Relaxed structures from a DFT study of a Si vacancy near the interface of SiO2 on 4H-SiC(11-20)

They can include metastable forms and reference structures, such as a clean host or a free molecule. Learned potentials proposed many of the starting structures, and made any amorphous part.

A periodic cell (C80H4O57Si105), relaxed in r2SCAN:
246
Lattice="10.6618 0 0 0 10.0772 0 0.455 0.5969 26.1351" pbc="T T T"
C 8.033 2.09 0.469
Si 2.859 0.159 0.618
Si 7.635 0.153 0.553
C 2.83 2.084 0.584
Si 4.574 5.138 0.742
C 4.771 7.099 0.744
C 10.117 7.196 0.734
C 1.112 9.516 0.72
Si 1.012 2.612 0.757
Si 6.29 2.687 0.764
C 0.925 4.516 0.765
C 6.307 4.535 0.833
Si 9.922 5.351 0.78
C 6.257 7.155 0.822
Si 1.24 7.678 0.874
Si 8.975 2.672 2.085
C 7.107 7.13 2.054
Si 9.017 7.794 2.148
Si 0.049 0.146 2.16
Si 5.609 0.175 2.191
C 0.088 2.037 2.233
Si 3.69 2.661 2.195
C 3.669 4.558 2.247
C 9.004 4.602 2.243
C 3.759 9.624 2.177
C 8.916 9.643 2.186
C 5.448 2.066 2.289
Si 1.898 5.167 2.279
Si 7.228 5.168 2.296
Si 3.767 7.734 2.286
C 2.022 7.037 2.366
Si 2.809 0.161 3.722
Si 8.129 0.167 3.748
C 2.774 2.056 3.732
C 8.119 2.073 3.707
C 9.866 7.103 3.732
C 1.014 9.606 3.718
Si 0.985 2.665 3.771
Si 6.345 2.679 3.79
C 0.998 4.555 3.8
C 6.338 4.584 3.817
Si 4.562 5.201 3.795
Si 9.887 5.201 3.785
C 4.598 7.096 3.808
Si 1.014 7.72 3.791
Si 6.34 7.745 3.755
C 6.358 9.611 3.798
Si 0.132 0.159 5.287
Si 5.454 0.163 5.308
C 0.118 2.052 5.313
C 5.45 2.06 5.32
Si 3.669 2.676 5.289
Si 9.005 2.681 5.276
C 3.67 4.568 5.316
C 9.008 4.571 5.319
Si 1.891 5.198 5.327
Si 7.238 5.209 5.335
C 1.892 7.096 5.332
C 7.247 7.1 5.278
Si 3.672 7.727 5.319
Si 9.016 7.733 5.293
C 3.672 9.613 5.291
C 9.017 9.619 5.3
Si 2.786 0.164 6.836
Si 8.123 0.166 6.836
C 2.784 2.058 6.833
C 8.117 2.062 6.829
C 4.569 7.098 6.843
C 9.899 7.1 6.839
Si 6.347 7.727 6.831
C 1.012 9.612 6.841
C 6.342 9.612 6.848
Si 1.005 2.68 6.854
Si 6.34 2.683 6.856
C 1.011 4.569 6.864
C 6.343 4.575 6.862
Si 4.565 5.202 6.854
Si 9.898 5.203 6.852
Si 1.012 7.724 6.861
C 5.45 2.06 8.396
C 10.779 2.061 8.4
Si 3.671 2.681 8.376
Si 9.003 2.685 8.379
C 3.679 4.57 8.39
C 9.011 4.574 8.387
Si 1.904 5.202 8.4
Si 7.236 5.205 8.394
C 1.907 7.099 8.393
C 7.238 7.099 8.37
Si 3.684 7.722 8.379
Si 9.014 7.726 8.379
C 3.675 9.61 8.378
C 9.006 9.614 8.38
Si 5.453 10.241 8.386
Si 10.782 10.244 8.385
C 2.779 2.054 9.906
C 8.112 2.062 9.923
Si 1.004 2.685 9.949
Si 6.336 2.683 9.94
C 1.02 4.573 9.942
C 6.351 4.573 9.935
Si 4.574 5.2 9.928
Si 9.906 5.205 9.92
C 4.581 7.094 9.903
C 9.911 7.1 9.916
Si 1.022 7.726 9.93
Si 6.356 7.724 9.912
C 1.004 9.618 9.93
C 6.338 9.614 9.926
Si 2.783 10.239 9.919
Si 8.116 10.243 9.919
Si 3.66 2.676 11.44
C 7.271 7.101 11.443
Si 3.696 7.71 11.434
C 5.437 2.063 11.487
C 10.766 2.077 11.513
Si 8.995 2.688 11.463
C 3.688 4.559 11.466
C 9.026 4.576 11.457
Si 1.921 5.206 11.48
Si 7.248 5.204 11.466
C 1.92 7.101 11.462
Si 9.042 7.732 11.459
C 3.67 9.6 11.46
C 8.999 9.618 11.457
Si 5.435 10.248 11.463
Si 10.775 10.254 11.477
C 2.729 2.032 12.922
C 4.641 7.033 12.907
C 8.077 2.044 12.997
Si 6.323 2.686 13.045
C 6.371 4.569 13.024
Si 4.589 5.156 13.012
Si 9.942 5.228 12.973
C 9.946 7.11 13.005
Si 1.066 7.74 13.017
Si 6.376 7.736 12.958
C 0.991 9.616 13.015
C 6.298 9.627 12.996
Si 2.758 10.229 12.996
Si 8.077 10.224 12.992
Si 1.011 2.721 13.067
C 1.074 4.619 13.055
Si 3.56 2.592 14.45
Si 8.966 2.727 14.446
Si 3.852 7.677 14.409
C 9.03 4.607 14.483
Si 7.28 5.298 14.502
C 2.068 7.204 14.541
C 7.255 7.158 14.507
Si 9.014 7.699 14.533
C 3.715 9.519 14.489
C 8.981 9.554 14.473
Si 10.691 10.213 14.52
C 5.349 2.038 14.576
C 10.711 2.032 14.592
C 3.718 4.496 14.603
Si 1.984 5.323 14.608
Si 5.443 10.219 14.59
H 8.489 9.931 15.378
H 2.86 2.076 15.641
O 4.755 7.26 15.746
O 0.952 5.051 15.836
O 3.054 9.476 15.816
O 6.194 9.464 15.847
O 5.46 2.691 15.893
O 6.432 5.003 15.868
Si 10.006 5.308 15.922
O 9.695 6.92 15.859
O 0.553 9.461 15.874
O 8.437 2.335 15.966
O 0.326 2.426 16.002
Si 4.983 4.284 16.006
Si 6.293 7.817 15.985
Si 1.779 8.404 15.972
Si 9.668 2.797 16.949
O 9.588 4.418 17.226
O 4.37 4.625 17.45
O 6.946 7.489 17.442
O 1.667 7.607 17.364
O 9.662 2.05 18.346
Si 7.191 8.134 18.924
Si 4.58 4.311 19.014
Si 1.754 7.818 18.961
O 8.635 8.886 18.966
O 3.333 8.066 19.219
O 5.886 9.07 19.161
O 4.033 2.844 19.325
O 6.148 4.363 19.383
O 0.657 8.952 19.353
O 3.749 10.458 19.641
Si 9.322 2.118 19.922
O 3.77 5.358 19.916
O 1.425 6.514 19.873
Si 4.436 9.044 19.868
Si 9.857 9.22 20.003
O 7.776 2.471 20.178
O 7.24 7.106 20.166
Si 3.329 1.768 20.269
O 1.737 2.013 20.263
O 9.699 0.669 20.486
O 10.189 3.232 20.703
Si 6.904 3.728 20.671
Si 2.492 5.736 20.824
Si 1.002 3.009 21.303
O 1.768 4.426 21.413
O 7.784 4.89 21.356
O 9.755 8.377 21.374
O 4.625 8.66 21.428
Si 7.208 6.373 21.608
O 3.739 1.798 21.829
O 5.822 3.283 21.765
O 5.679 6.345 22.148
O 3.051 6.634 22.064
Si 4.458 7.377 22.398
Si 5.028 2.236 22.68
O 0.984 2.34 22.786
O 8.087 7.062 22.786
Si 9.026 8.385 22.811
O 5.942 0.963 23.004
O 8.079 9.657 23.071
O 8.206 2.119 23.748
Si 7.303 0.762 23.858
O 4.55 7.895 23.93
O 4.553 2.935 24.043
O 10.147 8.278 23.975
O 10.076 3.877 24.112
Si 0.863 3.167 24.166
O 2.239 4.039 24.339
O 7.577 4.59 24.428
Si 8.658 3.329 24.721
Si 3.643 3.678 25.129
O 6.902 0.588 25.414
Si 4.148 8.377 25.403
Si 10.31 8.955 25.435
O 4.308 5.125 25.538
O 1.002 9.91 25.485
O 4.03 10.007 25.506
O 0.777 2.433 25.61
Si 7.732 5.751 25.562
O 9.334 5.735 25.685
O 9.098 9.943 25.7
H 5.925 2.889 25.759
O 7.313 7.415 25.791
O 2.681 7.751 25.779
H 1.903 5.516 26.03

A periodic cell (C80H4O57Si105, charge +1, net moment 1 μB), relaxed in r2SCAN:
246
Lattice="10.6618 0 0 0 10.0772 0 0.455 0.5969 26.1351" pbc="T T T"
Si 8.049 0.268 0.449
C 8.091 2.153 0.473
Si 2.877 0.172 0.62
C 2.831 2.096 0.573
Si 1.01 2.631 0.741
Si 4.57 5.137 0.74
Si 9.921 5.378 0.748
C 10.114 7.24 0.682
C 1.159 9.514 0.698
Si 6.307 2.665 0.75
C 0.919 4.535 0.753
C 6.305 4.521 0.821
C 4.772 7.098 0.752
C 6.249 7.155 0.825
Si 1.257 7.68 0.867
C 7.102 7.138 2.048
Si 0.063 0.168 2.119
Si 8.995 2.732 2.098
Si 8.998 7.79 2.103
C 8.869 9.668 2.094
C 0.089 2.055 2.222
Si 3.67 2.68 2.188
C 3.66 4.568 2.244
C 9.005 4.642 2.228
C 3.691 9.623 2.212
Si 5.425 0.208 2.33
C 5.438 2.066 2.278
Si 1.886 5.174 2.277
Si 7.217 5.172 2.288
Si 3.75 7.726 2.292
C 2.006 7.039 2.369
Si 2.757 0.176 3.744
Si 8.099 0.199 3.715
C 2.762 2.068 3.727
C 8.112 2.098 3.688
C 9.845 7.133 3.702
C 0.969 9.617 3.699
Si 0.976 2.682 3.772
Si 6.337 2.698 3.792
C 0.983 4.57 3.793
C 6.326 4.594 3.808
Si 4.548 5.209 3.797
Si 9.877 5.228 3.779
C 4.586 7.104 3.808
Si 0.995 7.73 3.786
Si 6.328 7.742 3.753
C 6.339 9.617 3.791
Si 0.103 0.175 5.28
Si 5.428 0.176 5.323
C 0.104 2.065 5.304
C 5.438 2.071 5.311
Si 3.655 2.69 5.292
Si 8.995 2.699 5.276
C 3.656 4.58 5.312
C 8.995 4.589 5.306
Si 1.877 5.21 5.327
Si 7.225 5.22 5.335
C 1.873 7.109 5.323
C 7.231 7.111 5.271
Si 3.654 7.735 5.323
Si 8.997 7.748 5.279
C 3.647 9.624 5.288
C 8.988 9.635 5.259
Si 2.765 0.176 6.841
Si 8.104 0.18 6.824
C 2.77 2.069 6.827
C 8.103 2.075 6.818
Si 9.885 5.217 6.849
C 4.553 7.108 6.838
C 9.881 7.115 6.821
Si 6.33 7.734 6.832
C 0.989 9.623 6.826
C 6.325 9.621 6.841
Si 0.992 2.692 6.854
Si 6.327 2.696 6.857
C 0.996 4.581 6.857
C 6.329 4.586 6.855
Si 4.551 5.213 6.857
Si 0.995 7.735 6.858
C 5.437 2.069 8.389
C 10.766 2.071 8.392
Si 3.658 2.69 8.378
Si 8.992 2.695 8.378
C 3.666 4.579 8.387
C 8.998 4.584 8.378
Si 1.89 5.212 8.4
Si 7.223 5.214 8.395
C 1.891 7.109 8.385
C 7.224 7.108 8.363
Si 3.668 7.731 8.381
Si 8.998 7.735 8.373
C 3.659 9.619 8.373
C 8.989 9.624 8.361
Si 5.436 10.251 8.389
Si 10.765 10.254 8.381
C 2.767 2.062 9.902
C 8.1 2.069 9.915
Si 0.993 2.693 9.947
Si 6.324 2.691 9.94
C 1.007 4.58 9.937
C 6.338 4.58 9.93
Si 4.562 5.207 9.931
Si 9.894 5.213 9.919
C 4.567 7.101 9.898
C 9.897 7.108 9.905
Si 1.008 7.733 9.928
Si 6.342 7.731 9.912
C 0.99 9.625 9.921
C 6.324 9.62 9.919
Si 2.768 10.246 9.921
Si 8.102 10.251 9.913
Si 3.65 2.682 11.44
C 7.258 7.106 11.437
Si 3.682 7.714 11.435
C 8.987 9.624 11.447
C 5.427 2.068 11.481
C 10.756 2.082 11.504
Si 8.985 2.693 11.461
C 3.677 4.564 11.466
C 9.015 4.581 11.451
Si 1.909 5.212 11.48
Si 7.237 5.209 11.467
C 1.907 7.106 11.455
Si 9.029 7.737 11.456
C 3.657 9.605 11.456
Si 5.423 10.253 11.463
Si 10.763 10.259 11.473
C 2.721 2.036 12.919
C 4.628 7.036 12.905
C 8.068 2.047 12.993
Si 6.314 2.687 13.044
C 6.36 4.57 13.021
Si 4.579 5.158 13.018
Si 9.932 5.23 12.973
C 9.934 7.114 12.999
Si 1.054 7.743 13.015
Si 6.364 7.738 12.957
C 0.981 9.619 13.008
C 6.287 9.629 12.992
Si 2.747 10.233 12.997
Si 8.066 10.227 12.988
Si 1.003 2.724 13.059
C 1.064 4.622 13.052
Si 8.96 2.727 14.444
Si 3.841 7.679 14.409
Si 3.551 2.59 14.451
C 9.02 4.607 14.482
Si 7.27 5.297 14.502
C 2.057 7.206 14.538
C 7.244 7.157 14.502
Si 9.002 7.701 14.53
C 3.704 9.52 14.49
C 8.971 9.557 14.467
Si 10.681 10.214 14.515
C 5.342 2.035 14.573
C 10.707 2.034 14.577
C 3.709 4.495 14.612
Si 1.975 5.325 14.61
Si 5.434 10.217 14.593
H 8.478 9.935 15.371
H 2.854 2.067 15.64
O 4.744 7.255 15.745
O 0.943 5.058 15.836
O 3.045 9.474 15.818
O 6.185 9.456 15.847
O 5.461 2.683 15.889
O 6.423 5.002 15.868
Si 9.997 5.311 15.923
O 9.683 6.922 15.856
O 0.544 9.461 15.869
O 8.449 2.328 15.97
O 0.339 2.437 15.975
Si 4.981 4.273 16.016
Si 6.283 7.808 15.982
Si 1.768 8.403 15.973
Si 9.692 2.796 16.936
O 9.588 4.413 17.225
O 6.94 7.461 17.434
O 1.661 7.604 17.366
O 4.391 4.583 17.478
O 9.744 2.032 18.325
Si 7.197 8.09 18.919
Si 4.588 4.288 19.046
Si 1.749 7.792 18.964
O 8.634 8.855 18.955
O 3.33 8.031 19.233
O 5.894 9.024 19.169
O 4.069 2.821 19.398
O 0.656 8.923 19.37
O 6.142 4.355 19.46
O 3.769 10.426 19.627
Si 9.369 2.104 19.888
O 3.767 5.344 19.927
O 1.418 6.489 19.882
Si 4.441 9.007 19.864
Si 9.849 9.204 19.989
O 7.824 2.471 20.106
O 7.259 7.061 20.167
Si 3.373 1.716 20.308
O 1.784 1.971 20.31
O 9.706 0.653 20.471
O 10.224 3.206 20.7
Si 6.936 3.671 20.692
Si 2.491 5.722 20.833
Si 1.031 2.985 21.31
O 1.786 4.406 21.437
O 7.784 4.843 21.406
O 9.705 8.38 21.37
O 4.638 8.642 21.432
Si 7.209 6.333 21.61
O 5.951 3.084 21.813
O 3.811 1.678 21.868
O 3.05 6.623 22.075
O 5.678 6.318 22.156
Si 4.463 7.359 22.397
Si 5.063 2.146 22.753
O 1.001 2.315 22.798
O 8.082 7.031 22.8
Si 9.014 8.355 22.814
O 8.063 9.604 23.192
O 5.89 0.883 23.321
O 8.153 2.09 23.849
O 4.562 7.889 23.933
O 10.188 8.249 23.933
Si 7.326 0.695 24.025
O 4.544 2.979 24.024
O 10.07 3.87 24.075
Si 0.861 3.162 24.155
O 2.219 4.056 24.348
O 7.565 4.599 24.419
Si 8.658 3.364 24.703
Si 3.632 3.699 25.112
Si 10.46 8.985 25.333
Si 4.165 8.366 25.404
O 1.217 9.838 25.412
O 4.304 5.135 25.536
Si 7.723 5.765 25.548
O 4.085 10 25.547
O 9.49 10.244 25.505
O 0.768 2.436 25.606
H 5.978 2.823 25.732
O 9.328 5.745 25.662
O 7.136 10.538 25.662
O 7.31 7.424 25.79
O 2.713 7.721 25.801
H 1.908 5.533 26.023

A periodic cell (C80H4O57Si105, charge +1, net moment 1 μB), relaxed in r2SCAN:
246
Lattice="10.6618 0 0 0 10.0772 0 0.455 0.5969 26.1351" pbc="T T T"
C 8.053 2.159 0.529
Si 4.449 5.296 0.549
Si 2.872 0.071 0.624
C 2.814 2.026 0.556
C 6.515 9.287 0.636
Si 8.178 0.253 0.719
Si 1.003 2.621 0.743
Si 6.28 2.793 0.743
C 0.906 4.531 0.743
C 10.065 7.268 0.742
C 1.13 9.509 0.738
C 6.247 4.711 0.784
Si 9.911 5.4 0.759
C 6.822 7.82 0.798
Si 1.19 7.673 0.894
Si 3.686 2.688 2.136
Si 9.007 2.772 2.136
C 7.255 7.237 2.109
Si 5.483 0.132 2.186
Si 0.162 0.207 2.211
C 5.463 2.045 2.219
C 3.665 4.61 2.162
C 8.994 4.675 2.231
Si 9.104 7.836 2.233
C 3.708 9.641 2.231
C 9.044 9.707 2.234
C 0.11 2.087 2.251
Si 1.886 5.176 2.267
Si 7.212 5.302 2.256
Si 3.688 7.764 2.348
C 1.972 7.048 2.388
C 2.796 2.107 3.717
C 8.134 2.129 3.713
Si 4.563 5.23 3.742
C 6.378 9.662 3.739
Si 2.815 0.213 3.766
Si 8.15 0.241 3.771
Si 1.007 2.713 3.785
Si 6.352 2.717 3.758
C 0.999 4.592 3.799
C 6.342 4.625 3.768
Si 9.895 5.245 3.79
C 4.632 7.125 3.79
C 9.908 7.15 3.78
Si 1.038 7.756 3.835
Si 6.382 7.795 3.753
C 1.045 9.644 3.756
Si 0.144 0.204 5.312
Si 5.471 0.212 5.298
C 0.131 2.092 5.316
C 5.467 2.105 5.295
Si 3.684 2.723 5.281
Si 9.019 2.729 5.293
C 3.684 4.61 5.287
C 9.012 4.616 5.313
Si 1.907 5.234 5.328
Si 7.237 5.242 5.317
C 1.925 7.131 5.346
C 7.259 7.139 5.276
Si 3.702 7.761 5.326
Si 9.027 7.771 5.321
C 3.699 9.65 5.297
C 9.025 9.66 5.299
Si 2.805 0.202 6.847
Si 8.136 0.207 6.847
C 2.8 2.096 6.822
C 8.129 2.1 6.83
Si 6.352 2.722 6.849
C 6.353 4.611 6.846
Si 4.577 5.237 6.843
C 4.588 7.132 6.843
C 9.916 7.138 6.847
Si 6.361 7.761 6.836
C 1.028 9.647 6.847
C 6.359 9.65 6.828
Si 1.021 2.718 6.862
C 1.022 4.606 6.86
Si 9.909 5.241 6.857
Si 1.032 7.759 6.876
Si 5.466 0.198 8.383
Si 10.796 0.202 8.396
C 5.464 2.094 8.383
C 10.793 2.095 8.4
Si 3.685 2.715 8.375
Si 9.017 2.72 8.386
C 3.692 4.604 8.379
C 9.022 4.608 8.383
Si 1.916 5.235 8.403
Si 7.247 5.238 8.391
C 1.922 7.132 8.398
C 7.252 7.134 8.367
Si 3.697 7.754 8.385
Si 9.028 7.759 8.391
C 3.69 9.643 8.378
C 9.019 9.648 8.379
C 2.793 2.085 9.901
C 8.124 2.092 9.92
Si 6.348 2.714 9.938
C 1.032 4.603 9.94
C 6.362 4.603 9.927
Si 4.586 5.23 9.928
Si 9.918 5.235 9.925
C 4.593 7.123 9.902
C 9.923 7.131 9.919
Si 1.034 7.756 9.939
Si 6.368 7.754 9.916
C 1.017 9.648 9.933
C 6.35 9.644 9.918
Si 2.796 10.269 9.925
Si 8.128 10.274 9.924
Si 1.018 2.716 9.954
Si 3.672 2.703 11.44
C 7.281 7.128 11.442
Si 3.706 7.736 11.438
C 5.449 2.09 11.48
C 10.778 2.104 11.513
Si 9.007 2.715 11.466
C 3.699 4.585 11.463
C 9.037 4.603 11.456
Si 1.932 5.233 11.484
Si 7.259 5.231 11.467
C 1.93 7.127 11.463
Si 9.052 7.759 11.466
C 3.681 9.626 11.46
C 9.01 9.645 11.457
Si 5.446 10.274 11.464
Si 10.786 10.282 11.483
C 2.741 2.056 12.919
C 4.65 7.056 12.907
C 8.088 2.068 12.993
Si 6.335 2.708 13.043
C 6.381 4.591 13.022
Si 4.6 5.179 13.015
Si 9.952 5.252 12.978
C 9.954 7.135 13.009
Si 1.074 7.764 13.021
Si 6.385 7.759 12.962
C 1.001 9.64 13.017
C 6.308 9.649 12.995
Si 8.087 10.248 12.995
Si 2.768 10.253 13.001
Si 1.023 2.746 13.071
C 1.084 4.642 13.055
Si 3.571 2.61 14.449
Si 8.976 2.749 14.445
Si 3.857 7.697 14.409
C 9.039 4.628 14.484
Si 7.288 5.317 14.505
C 2.074 7.223 14.54
C 7.262 7.177 14.51
Si 9.021 7.72 14.54
C 3.723 9.539 14.493
C 8.989 9.576 14.476
Si 10.699 10.234 14.524
C 5.361 2.053 14.572
C 10.721 2.053 14.594
C 3.728 4.514 14.606
Si 1.993 5.343 14.612
Si 5.453 10.235 14.595
H 8.495 9.955 15.379
H 2.87 2.091 15.639
O 4.755 7.271 15.745
O 0.96 5.067 15.838
O 3.062 9.492 15.82
O 5.475 2.703 15.887
O 6.438 5.02 15.869
Si 10.014 5.323 15.928
O 9.7 6.936 15.864
O 0.561 9.479 15.877
O 6.2 9.473 15.852
O 0.332 2.442 16.005
O 8.441 2.353 15.961
Si 4.994 4.293 16.009
Si 6.291 7.824 15.988
Si 1.785 8.42 15.972
Si 9.67 2.808 16.948
O 9.596 4.428 17.23
O 6.921 7.472 17.45
O 1.664 7.607 17.353
O 4.385 4.594 17.464
O 9.648 2.041 18.337
Si 7.157 8.09 18.941
Si 4.556 4.208 19.014
Si 1.728 7.733 18.956
O 8.603 8.838 18.982
O 5.844 9.016 19.193
O 4.075 2.7 19.263
O 3.316 7.917 19.254
O 0.639 8.864 19.384
O 6.104 4.311 19.452
O 3.619 10.33 19.603
O 1.368 6.403 19.822
Si 9.3 2.068 19.908
O 3.683 5.179 19.936
Si 4.38 8.956 19.872
Si 9.835 9.163 20.004
Si 3.303 1.676 20.215
O 1.727 2.007 20.245
O 7.755 2.414 20.181
O 7.22 7.056 20.187
O 9.693 0.619 20.465
O 10.149 3.168 20.724
Si 6.881 3.655 20.711
Si 2.417 5.644 20.808
Si 0.964 2.947 21.312
O 7.742 4.832 21.408
O 9.701 8.337 21.389
O 4.573 8.608 21.444
O 1.676 4.381 21.477
Si 7.163 6.32 21.624
O 3.743 1.678 21.769
O 5.853 3.145 21.831
O 2.984 6.57 22.017
O 5.629 6.291 22.149
Si 4.383 7.303 22.38
Si 4.994 2.093 22.674
O 0.935 2.246 22.792
O 8.032 7.024 22.826
Si 8.988 8.339 22.822
O 5.857 0.802 23.088
O 8.062 9.618 23.135
O 4.408 7.776 23.925
Si 7.192 0.607 23.966
O 7.954 2.05 23.997
O 4.467 2.758 24.036
O 10.124 8.27 23.986
O 9.987 3.779 24.075
Si 0.794 3.091 24.159
O 2.172 3.958 24.33
O 7.559 4.649 24.476
Si 8.575 3.341 24.749
Si 3.591 3.579 25.081
O 4.298 4.993 25.441
Si 10.352 9.014 25.391
Si 7.721 5.899 25.547
Si 4.023 8.041 25.459
O 1.061 9.931 25.485
O 6.597 10.247 25.452
O 9.247 10.204 25.533
O 0.7 2.425 25.642
O 9.325 5.831 25.65
H 5.999 2.932 25.699
O 2.462 7.633 25.746
O 4.046 9.692 25.683
O 7.388 7.699 25.802
H 1.892 5.516 26.009

A periodic cell (C80H4O57Si105, charge +2), relaxed in r2SCAN:
246
Lattice="10.6618 0 0 0 10.0772 0 0.455 0.5969 26.1351" pbc="T T T"
Si 8.139 0.297 0.452
C 8.114 2.168 0.479
Si 2.868 0.186 0.596
C 2.831 2.105 0.554
Si 1.007 2.643 0.726
Si 6.323 2.657 0.728
C 0.92 4.544 0.743
Si 4.572 5.134 0.726
Si 9.92 5.385 0.731
C 4.774 7.099 0.745
C 10.114 7.248 0.67
C 1.161 9.519 0.691
C 6.307 4.51 0.81
C 6.247 7.137 0.811
Si 1.256 7.683 0.858
C 7.103 7.146 2.031
Si 0.076 0.18 2.114
Si 9.008 2.753 2.098
Si 9.006 7.793 2.091
C 8.882 9.677 2.087
C 0.097 2.066 2.215
Si 3.65 2.697 2.167
C 3.663 4.575 2.235
C 9.009 4.657 2.219
C 3.68 9.62 2.198
C 5.438 2.06 2.267
Si 1.882 5.18 2.269
Si 7.221 5.171 2.274
Si 3.75 7.71 2.288
C 2.006 7.045 2.361
Si 5.281 0.287 2.508
Si 8.118 0.221 3.704
C 2.764 2.078 3.717
C 8.119 2.112 3.68
C 9.847 7.143 3.692
Si 6.326 7.726 3.738
C 0.967 9.621 3.691
C 6.351 9.616 3.738
Si 2.73 0.191 3.764
Si 0.974 2.696 3.769
Si 6.354 2.717 3.798
C 0.985 4.58 3.786
C 6.327 4.603 3.795
Si 4.547 5.212 3.795
Si 9.879 5.239 3.775
C 4.585 7.107 3.803
Si 0.997 7.731 3.783
C 8.986 9.644 5.245
Si 0.102 0.186 5.282
Si 5.42 0.193 5.339
C 0.107 2.074 5.297
C 5.441 2.081 5.301
Si 3.654 2.703 5.293
Si 9.001 2.712 5.279
C 3.657 4.588 5.306
C 8.998 4.599 5.298
Si 1.877 5.218 5.327
Si 7.229 5.227 5.332
C 1.874 7.117 5.316
C 7.232 7.12 5.254
Si 3.654 7.737 5.324
Si 9 7.754 5.274
C 3.647 9.631 5.28
Si 2.762 0.184 6.847
Si 8.111 0.19 6.821
C 2.772 2.076 6.82
C 8.106 2.083 6.811
C 6.331 4.595 6.846
Si 9.887 5.226 6.849
C 4.555 7.115 6.831
C 9.882 7.123 6.812
Si 6.332 7.735 6.828
C 0.99 9.63 6.818
C 6.333 9.624 6.823
Si 0.993 2.701 6.855
Si 6.332 2.706 6.86
C 0.998 4.589 6.851
Si 4.553 5.219 6.858
Si 0.996 7.741 6.858
C 5.44 2.075 8.381
C 10.769 2.077 8.386
Si 3.661 2.698 8.379
Si 8.995 2.703 8.38
C 3.668 4.586 8.381
C 9 4.591 8.372
Si 1.892 5.219 8.401
Si 7.226 5.22 8.395
C 1.892 7.116 8.379
C 7.225 7.115 8.353
Si 3.668 7.736 8.382
Si 9 7.742 8.371
C 3.661 9.625 8.366
C 8.991 9.631 8.352
Si 5.436 10.259 8.388
Si 10.767 10.262 8.382
C 2.77 2.067 9.896
C 8.103 2.075 9.909
Si 0.996 2.699 9.947
Si 6.328 2.697 9.941
C 1.01 4.586 9.932
C 6.341 4.585 9.924
Si 4.564 5.213 9.933
Si 9.897 5.219 9.919
C 4.569 7.106 9.893
C 9.898 7.114 9.899
Si 1.009 7.739 9.929
Si 6.343 7.736 9.911
C 0.992 9.63 9.914
C 6.327 9.625 9.908
Si 2.77 10.252 9.923
Si 8.104 10.257 9.912
Si 3.654 2.686 11.44
C 9.017 4.586 11.447
C 7.259 7.11 11.43
Si 3.684 7.718 11.436
C 8.989 9.628 11.441
C 5.431 2.072 11.475
C 10.759 2.086 11.497
Si 8.989 2.698 11.462
C 3.679 4.568 11.462
Si 1.912 5.217 11.481
Si 7.239 5.213 11.467
C 1.908 7.11 11.451
Si 9.03 7.741 11.455
C 3.66 9.609 11.452
Si 5.424 10.257 11.462
Si 10.765 10.264 11.473
C 2.726 2.039 12.914
C 4.629 7.039 12.902
C 8.071 2.051 12.989
Si 6.318 2.691 13.043
C 1.067 4.626 13.048
C 6.363 4.573 13.017
Si 4.582 5.161 13.02
Si 9.935 5.234 12.973
C 9.935 7.118 12.995
Si 1.056 7.747 13.016
Si 6.365 7.741 12.956
C 0.983 9.622 13.003
C 6.289 9.631 12.987
Si 2.75 10.236 12.998
Si 8.068 10.231 12.986
Si 1.008 2.729 13.055
Si 8.966 2.73 14.442
Si 3.841 7.681 14.411
Si 3.556 2.592 14.45
C 9.023 4.61 14.479
Si 7.274 5.299 14.501
C 2.057 7.209 14.538
C 7.246 7.158 14.498
Si 9.004 7.705 14.529
C 3.706 9.523 14.49
C 8.973 9.56 14.463
Si 10.684 10.219 14.512
C 5.347 2.036 14.57
C 10.713 2.038 14.567
C 3.713 4.496 14.613
Si 1.979 5.328 14.611
Si 5.437 10.217 14.594
H 8.48 9.939 15.366
H 2.858 2.063 15.637
O 4.745 7.253 15.742
O 0.946 5.064 15.836
O 3.049 9.474 15.819
O 6.189 9.453 15.845
O 5.467 2.681 15.885
O 6.427 5.001 15.865
Si 9.999 5.314 15.923
O 9.685 6.925 15.853
O 0.547 9.468 15.865
O 8.463 2.325 15.969
O 0.354 2.447 15.959
Si 4.986 4.27 16.019
Si 6.285 7.804 15.981
Si 1.768 8.408 15.977
Si 9.711 2.796 16.927
O 9.594 4.412 17.223
O 6.944 7.444 17.429
O 1.649 7.616 17.375
O 4.402 4.566 17.487
O 9.795 2.025 18.311
Si 7.19 8.063 18.919
Si 1.724 7.777 18.977
O 8.616 8.848 18.96
Si 4.584 4.281 19.057
O 5.879 8.981 19.166
O 3.301 8.015 19.262
O 4.08 2.813 19.427
O 0.629 8.896 19.408
O 6.128 4.358 19.501
O 3.779 10.413 19.621
Si 9.389 2.104 19.863
O 3.752 5.339 19.923
O 1.395 6.463 19.883
Si 4.431 8.986 19.864
O 7.844 2.483 20.045
Si 9.819 9.202 20
O 7.266 7.035 20.174
Si 3.388 1.694 20.319
O 1.799 1.948 20.324
O 9.698 0.656 20.468
O 10.236 3.198 20.699
Si 6.948 3.64 20.693
Si 2.478 5.71 20.831
Si 1.04 2.97 21.305
O 7.778 4.811 21.433
O 9.623 8.41 21.397
O 4.64 8.633 21.437
O 1.793 4.389 21.451
Si 7.2 6.302 21.611
O 6.024 2.972 21.826
O 3.833 1.634 21.882
O 3.039 6.615 22.075
O 5.667 6.294 22.154
Si 4.456 7.342 22.385
Si 5.073 2.112 22.773
O 1.01 2.296 22.798
O 8.062 6.99 22.826
Si 8.962 8.335 22.845
O 7.98 9.533 23.325
O 5.839 0.866 23.472
O 8.126 2.031 23.926
O 4.563 7.875 23.928
O 10.175 8.239 23.931
O 4.544 3.022 23.995
Si 7.282 0.653 24.142
Si 0.855 3.153 24.14
O 10.055 3.844 24.054
O 2.2 4.066 24.347
O 7.557 4.567 24.418
Si 8.656 3.343 24.697
Si 3.623 3.717 25.084
Si 10.469 8.985 25.312
Si 4.159 8.355 25.387
O 1.225 9.839 25.405
O 4.296 5.148 25.527
Si 7.726 5.749 25.524
O 9.508 10.261 25.473
O 0.763 2.439 25.602
O 9.329 5.743 25.644
O 4.09 9.99 25.556
H 5.981 2.803 25.724
O 7.301 7.405 25.783
O 2.71 7.719 25.797
O 7.145 10.528 25.831
H 1.908 5.542 26.013
